Tetragonal Tl2CdF4 from first principles

This crystal was derived from Tl2ZnF4 (I4/mmm; itself a constructed crystal) by replacing Zn by Cd.

How was it computed?
We optimised the atoms and lattice with plane-wave r2SCAN in our DFT code, keeping the symmetry. For comparison we relaxed it with the hybrid HSE06 (VASP), PBEsol (our DFT code) and the machine-learned potential PET-MAD-S 1.6.

Computing times, on virtual CPUs of a shared AMD EPYC server
Method | k-points | One run
r2SCAN (our DFT code) | 7×7×7 | 40 s on 1 CPU
PBEsol (our DFT code) | 7×7×7 | 25 s on 1 CPU
r2SCAN (our DFT code, second run) | 7×7×7 | 32 s on 1 CPU
HSEsol (our DFT code) | 4×4×4 | 50 s on 1 CPU
HSE06 (VASP) | 4×4×4 | not given
PET-MAD-S 1.6 | n/a | under 1 s on 1 CPU
One run is the wall time to compute the 7-atom cell from scratch, at fixed geometry with those k-points, plus any analysis of its bands, orbitals and charges, which differs between methods. Semilocal runs correct the energies, forces and stresses of HSEsol (our DFT code) and HSE06 (VASP) for a coarse k-mesh, and a single run's time leaves them out.

A machine-learned potential finds that this structure, once disturbed, distorts and gains at least 9 meV per atom. Spin-orbit coupling is left out of the properties listed below, though the crystal holds Tl. The HSE06 k-mesh is coarse, which can put its gap about 0.05 eV off.

Where are the atoms?
Tetragonal, I4/mmm (No. 139), with a = 4.402 Å, c = 13.689 Å
F 4c (0, 1/2, 0), 4e (0, 0, 0.1624)
Cd 2a (0, 0, 0)
Tl 4e (0, 0, 0.3518)

Cd has 6 F at 2.20 to 2.22 Å.

What does the calculation predict?
Band gap (eV): r2SCAN gives 3.97, HSE06 gives 4.86, PBEsol gives 3.44
Formation energy (eV/atom): r2SCAN gives −2.124, HSE06 gives −1.999, PBEsol gives −1.862, PET-MAD-S 1.6 gives −2.153
Volume per atom (Å³): r2SCAN gives 18.94, HSE06 gives 19.70, PBEsol gives 18.76, PET-MAD-S 1.6 gives 18.95
Harmonic-mean electron mass (m_e): r2SCAN gives 0.549, PBEsol gives 0.560
Harmonic-mean hole mass (m_e): r2SCAN gives 1.65
Mean electronic permittivity: r2SCAN gives 3.22, PBEsol gives 3.47
Highest TO phonon at Γ (cm⁻¹): r2SCAN gives 430, PBEsol gives 414, PET-MAD-S 1.6 gives 434

In r2SCAN the gap is indirect; the valence edge is mainly F p and Tl s.

What is known of its stability?
At 0 K, r2SCAN finds it unstable, with imaginary vibration at the zone centre (down to 44i cm⁻¹).